Relaxed structures: Pnma IrSi(101) on I4/mmm Ba2SnO4(001)

4 cells of IrSi(101) on 6 of Ba2SnO4(001), with [10-1] along [010]; the film is strained by −0.6% and −4.3% in the plane and +2.7% along its normal. The learned potential PET-MAD placed the film on the substrate, for up to three pairs of terminations. DFT then relaxed up to 6 Å on each side of the interface, with the rest of the substrate held and the rest of the film rigid, and the same atoms of each slab alone.

The interface (36 Ba, 48 Ir, 72 O, 48 Si and 18 Sn atoms), relaxed in r2SCAN+rVV10:
222
Lattice="8.2876 0 0 0 12.4314 0 0 0 44.8" pbc="T T F"
O 4.139 0.004 6.778
O 8.283 0.004 6.778
O 4.139 4.147 6.778
O 8.283 4.147 6.778
O 4.139 8.291 6.778
O 8.283 8.291 6.778
Ba 2.072 2.072 6.876
Ba 6.216 2.072 6.876
Ba 2.072 6.216 6.876
Ba 6.216 6.216 6.876
Ba 2.072 10.36 6.876
Ba 6.216 10.36 6.876
O 2.069 0.001 8.82
Sn 4.14 0.001 8.817
O 6.213 0.001 8.82
Sn 8.284 0.001 8.817
O 4.142 2.074 8.82
O 8.286 2.074 8.82
O 2.069 4.144 8.82
Sn 4.14 4.145 8.817
O 6.213 4.144 8.82
Sn 8.284 4.145 8.817
O 4.142 6.217 8.82
O 8.286 6.217 8.82
O 2.069 8.288 8.82
Sn 4.14 8.289 8.817
O 6.213 8.288 8.82
Sn 8.284 8.289 8.817
O 4.142 10.361 8.82
O 8.286 10.361 8.82
Ba 2.067 2.071 10.762
Ba 6.211 2.071 10.762
Ba 2.067 6.215 10.762
Ba 6.211 6.215 10.762
Ba 2.067 10.359 10.762
Ba 6.211 10.359 10.762
O -0.001 0.005 10.886
O 4.143 0.005 10.886
O -0.001 4.149 10.886
O 4.143 4.149 10.886
O -0.001 8.293 10.886
O 4.143 8.293 10.886
O 2.072 2.072 13.383
O 6.216 2.072 13.383
O 2.072 6.216 13.383
O 6.216 6.216 13.383
O 2.072 10.36 13.383
O 6.216 10.36 13.383
Ba 0 0 13.507
Ba 4.144 0 13.507
Ba 0 4.144 13.507
Ba 4.144 4.144 13.507
Ba 0 8.288 13.507
Ba 4.144 8.288 13.507
O 2.072 0 15.454
O 6.216 0 15.454
O 0 2.072 15.454
Sn 2.072 2.072 15.454
O 4.144 2.072 15.454
Sn 6.216 2.072 15.454
O 2.072 4.144 15.454
O 6.216 4.144 15.454
O 0 6.216 15.454
Sn 2.072 6.216 15.454
O 4.144 6.216 15.454
Sn 6.216 6.216 15.454
O 2.072 8.288 15.454
O 6.216 8.288 15.454
O 0 10.36 15.454
Sn 2.072 10.36 15.454
O 4.144 10.36 15.454
Sn 6.216 10.36 15.454
Ba 0 0 17.4
Ba 4.144 0 17.4
Ba 0 4.144 17.4
Ba 4.144 4.144 17.4
Ba 0 8.288 17.4
Ba 4.144 8.288 17.4
O 2.072 2.072 17.524
O 6.216 2.072 17.524
O 2.072 6.216 17.524
O 6.216 6.216 17.524
O 2.072 10.36 17.524
O 6.216 10.36 17.524
O 8.276 4.062 20.04
O 4.184 4.23 19.974
O 4.181 8.322 20.019
O 4.128 12.311 20.012
O 8.286 0.05 20.058
Ba 2.067 6.235 20.146
O 8.266 8.32 20.081
Ba 2.031 2.055 20.154
Ba 6.263 2.067 20.159
Ba 6.246 6.237 20.169
Ba 6.23 10.344 20.186
Ba 2.057 10.352 20.183
O 4.148 2.068 21.866
O 2.044 4.13 22.014
Sn 4.171 4.136 21.998
O 4.182 6.254 22.029
Sn 4.149 12.426 22.044
O 2.012 0.009 22.108
O 6.255 0 22.089
O 6.276 4.136 22.11
Sn 0.011 4.152 22.119
O 0.008 6.222 22.075
O 2.084 8.297 22.115
Sn 4.156 8.292 22.081
O 4.14 10.319 22.147
Sn 8.27 12.426 22.137
Sn 0.004 8.288 22.169
O 6.22 8.293 22.233
O 8.285 10.355 22.196
O 0.002 2.075 22.38
Ba 2.192 6.158 23.932
O 4.145 0.086 24.007
O 4.133 4.091 23.968
Ba 2.259 2.095 24.075
Ba 2.116 10.445 24.139
Ba 6.032 2.095 24.156
Ba 6.132 6.153 24.162
Ba 6.093 10.368 24.21
O 0.099 8.211 24.332
O 0.09 4.533 24.427
O 4.08 8.216 24.361
O 8.177 12.139 24.462
Si 0.221 8.06 26.106
Si 4.047 8.149 26.139
Si 0.209 4.843 26.178
Si 8.103 12.219 26.185
Si 0.187 2.177 26.688
Si 3.953 5.011 26.885
Ir 2.026 6.453 26.969
Ir 2.177 9.247 27.04
Si 3.743 11.173 27.031
Si 3.899 1.89 27.069
Ir 6.267 8.055 27.104
Ir 1.981 0.46 27.187
Ir 2.076 3.491 27.188
Ir 6.31 4.983 27.226
Ir 6.236 1.874 27.342
Ir 6.193 11.273 27.263
Ir 4.316 6.548 28.812
Ir 0.266 8.058 28.839
Ir 4.369 9.557 28.817
Ir 0.295 11.155 28.838
Ir 4.307 0.292 28.922
Ir 4.339 3.536 28.902
Ir 0.282 5.061 28.92
Si 6.745 9.624 28.938
Ir 0.248 1.924 29.028
Si 6.705 6.564 28.994
Si 6.753 0.305 29.113
Si 6.742 3.491 29.109
Si 2.071 6.579 29.494
Si 2.076 9.602 29.472
Si 2.043 0.292 29.65
Si 2.07 3.476 29.674
Si 3.952 11.112 30.64
Si 3.954 1.892 30.666
Si 3.941 5.072 30.675
Si 3.944 8.092 30.657
Si 7.566 5.04 31.116
Si 7.59 8.096 31.071
Si 7.575 11.138 31.074
Si 7.487 1.885 31.189
Ir 5.769 0.226 31.346
Ir 5.761 6.602 31.343
Ir 5.776 9.589 31.34
Ir 1.651 1.871 31.427
Ir 5.752 3.528 31.361
Ir 1.665 5.104 31.4
Ir 1.672 8.105 31.369
Ir 1.662 11.082 31.37
Ir 7.997 0.329 33.073
Ir 3.877 1.881 33.132
Ir 7.997 3.436 33.073
Ir 3.877 4.989 33.132
Ir 7.997 6.544 33.073
Ir 3.877 8.097 33.132
Ir 7.997 9.652 33.073
Ir 3.877 11.205 33.132
Si 2.092 0.331 33.374
Si 2.092 3.439 33.374
Si 2.092 6.546 33.374
Si 2.092 9.654 33.374
Si 5.706 0.325 33.827
Si 5.706 3.433 33.827
Si 5.706 6.54 33.827
Si 5.706 9.648 33.827
Si 7.561 1.882 34.908
Si 7.561 4.99 34.908
Si 7.561 8.098 34.908
Si 7.561 11.206 34.908
Si 2.897 1.879 35.445
Si 2.897 4.987 35.445
Si 2.897 8.095 35.445
Si 2.897 11.203 35.445
Ir 1.043 0.328 35.564
Ir 5.298 1.881 35.622
Ir 1.043 3.436 35.564
Ir 5.298 4.989 35.622
Ir 1.043 6.544 35.564
Ir 5.298 8.097 35.622
Ir 1.043 9.652 35.564
Ir 5.298 11.205 35.622
Ir 3.36 0.323 37.223
Ir 3.36 3.431 37.223
Ir 3.36 6.539 37.223
Ir 3.36 9.647 37.223
Ir 7.556 1.877 37.375
Ir 7.556 4.985 37.375
Ir 7.556 8.093 37.375
Ir 7.556 11.201 37.375
Si 5.681 0.326 37.628
Si 5.681 3.434 37.628
Si 5.681 6.542 37.628
Si 5.681 9.65 37.628
Si 1.101 0.324 37.973
Si 1.101 3.432 37.973
Si 1.101 6.54 37.973
Si 1.101 9.647 37.973

The strained slab of Pnma IrSi(101) alone (48 Ir and 48 Si atoms), relaxed in r2SCAN+rVV10:
96
Lattice="8.2876 0 0 0 12.4314 0 0 0 25.6" pbc="T T F"
Si 0.221 1.88 7.054
Si 0.221 4.988 7.054
Si 0.221 8.096 7.054
Si 0.221 11.204 7.054
Si 3.929 1.881 7.401
Si 3.929 4.988 7.401
Si 3.929 8.096 7.401
Si 3.929 11.204 7.401
Ir 2.06 0.327 7.645
Ir 2.06 3.435 7.645
Ir 2.06 6.543 7.645
Ir 2.06 9.65 7.645
Ir 6.264 1.88 7.814
Ir 6.264 4.988 7.814
Ir 6.264 8.096 7.814
Ir 6.264 11.204 7.814
Ir 4.32 0.327 9.404
Ir 4.32 3.435 9.404
Ir 4.32 6.542 9.404
Ir 4.32 9.65 9.404
Ir 0.286 1.88 9.488
Ir 0.286 4.988 9.488
Ir 0.286 8.096 9.488
Ir 0.286 11.204 9.488
Si 6.725 0.326 9.586
Si 6.725 3.434 9.586
Si 6.725 6.542 9.586
Si 6.725 9.65 9.586
Si 2.065 0.327 10.127
Si 2.065 3.434 10.127
Si 2.065 6.542 10.127
Si 2.065 9.65 10.127
Si 3.927 1.88 11.219
Si 3.927 4.988 11.219
Si 3.927 8.096 11.219
Si 3.927 11.204 11.219
Si 7.538 1.88 11.686
Si 7.538 4.988 11.686
Si 7.538 8.096 11.686
Si 7.538 11.203 11.686
Ir 5.74 0.326 11.892
Ir 5.74 3.434 11.892
Ir 5.74 6.542 11.892
Ir 5.74 9.649 11.892
Ir 1.648 1.88 11.956
Ir 1.648 4.988 11.956
Ir 1.648 8.096 11.956
Ir 1.648 11.204 11.956
Ir 7.974 0.326 13.63
Ir 7.974 3.433 13.63
Ir 7.974 6.541 13.63
Ir 7.974 9.649 13.63
Ir 3.854 1.878 13.689
Ir 3.854 4.986 13.689
Ir 3.854 8.094 13.689
Ir 3.854 11.202 13.689
Si 2.07 0.328 13.932
Si 2.07 3.435 13.932
Si 2.07 6.543 13.932
Si 2.07 9.651 13.932
Si 5.684 0.322 14.385
Si 5.684 3.429 14.385
Si 5.684 6.537 14.385
Si 5.684 9.645 14.385
Si 7.539 1.879 15.465
Si 7.539 4.987 15.465
Si 7.539 8.095 15.465
Si 7.539 11.203 15.465
Si 2.874 1.876 16.002
Si 2.874 4.984 16.002
Si 2.874 8.092 16.002
Si 2.874 11.2 16.002
Ir 1.02 0.325 16.121
Ir 1.02 3.433 16.121
Ir 1.02 6.541 16.121
Ir 1.02 9.649 16.121
Ir 5.276 1.878 16.18
Ir 5.276 4.986 16.18
Ir 5.276 8.094 16.18
Ir 5.276 11.202 16.18
Ir 3.338 0.32 17.781
Ir 3.338 3.428 17.781
Ir 3.338 6.536 17.781
Ir 3.338 9.644 17.781
Ir 7.534 1.874 17.933
Ir 7.534 4.982 17.933
Ir 7.534 8.09 17.933
Ir 7.534 11.198 17.933
Si 5.659 0.323 18.185
Si 5.659 3.431 18.185
Si 5.659 6.539 18.185
Si 5.659 9.647 18.185
Si 1.079 0.321 18.531
Si 1.079 3.429 18.531
Si 1.079 6.537 18.531
Si 1.079 9.644 18.531
